Relaxed surfaces of YO2K2N3Hf2 (R-3m)

Miller indices refer to the conventional cell with roughly a = 3.3 Å, c = 46.0 Å. A slab's termination, or an adsorbate's site, needn't be the most stable one. Unless it was free, the lattice is the bulk crystal's, which may come from another functional.

A (0001) slab (4 Hf, 4 K, 6 N, 4 O and 2 Y atoms), relaxed in r2SCAN with the first 10 atoms held:
20
Lattice="3.3184 0 0 0 5.7476 0 0 0 30.874" pbc="T T F"
O 0 0 12.142
O 1.659 2.874 12.142
K 0 1.916 14.096
K 1.659 4.79 14.096
N 1.659 0.958 16.246
N 0 3.832 16.246
Hf 0 0 17.185
Hf 1.659 2.874 17.185
N 0 1.916 18.595
N 1.659 4.79 18.595
K 0 0.099 8.047
O 1.659 4.842 9.7
O 0 1.872 9.786
Y 0 3.811 10.862
Y 1.659 0.968 10.988
Hf 1.659 0.946 19.966
Hf 0 3.855 20.058
N 0 0.029 20.904
N 1.659 2.848 20.957
K 0 1.847 22.846

A (1 0 -1 10) slab (10 Hf, 10 K, 15 N, 10 O and 5 Y atoms), relaxed in r2SCAN:
50
Lattice="3.3184 0 0 0 18.0633 0 0 0 26.0625" pbc="T T F"
K 1.659 2.162 7.68
K 1.659 12.676 7.772
O 0 14.886 7.845
N 0 4.578 8.024
Y 1.659 16.329 8.036
O 0 17.912 8.133
Hf 1.659 5.733 8.332
N 0 7.567 8.454
Hf 1.659 9.079 8.609
N 0 10.453 8.621
O 1.659 16.498 10.224
Y 0 0.018 10.411
N 1.659 5.945 10.422
K 0 14.317 10.482
K 0 3.598 10.576
O 1.659 1.496 10.713
Hf 0 7.208 10.678
N 1.659 9.019 10.672
Hf 0 10.799 10.691
N 1.659 12.05 10.961
O 0 0.006 12.743
N 0 7.551 12.758
K 1.659 15.944 12.904
Y 1.659 1.524 13.031
Hf 1.659 8.843 12.998
N 0 10.556 13.031
Hf 1.659 12.268 13.065
K 1.659 5.168 13.159
O 0 3.042 13.319
N 0 13.561 13.304
N 1.659 9.061 15.101
O 1.659 1.552 15.35
Hf 0 10.312 15.372
N 1.659 12.093 15.39
Hf 0 13.903 15.385
K 0 17.513 15.486
K 0 6.794 15.58
N 1.659 15.167 15.641
Y 0 3.03 15.651
O 1.659 4.613 15.838
N 0 10.658 17.441
Hf 1.659 12.032 17.454
N 0 13.544 17.609
Hf 1.659 15.378 17.73
O 0 3.2 17.93
Y 1.659 4.782 18.027
N 0 16.534 18.039
O 0 6.225 18.217
K 1.659 8.435 18.291
K 1.659 0.886 18.382

A (0001) slab (2 Hf, 2 K, 3 N, 2 O and 1 Y atoms), relaxed in r2SCAN with the first 3 atoms held:
10
Lattice="3.3184 0 0 -1.6592 2.8738 0 0 0 28.724" pbc="T T F"
N 0 1.916 12.478
K 1.659 0.958 14.628
O 0 0 16.582
N 0 0 7.915
Hf 0 1.916 8.645
N 1.659 0.958 10.193
Hf 0 0 11.486
Y 0 1.916 17.741
O 1.659 0.958 19
K 0 0 20.859
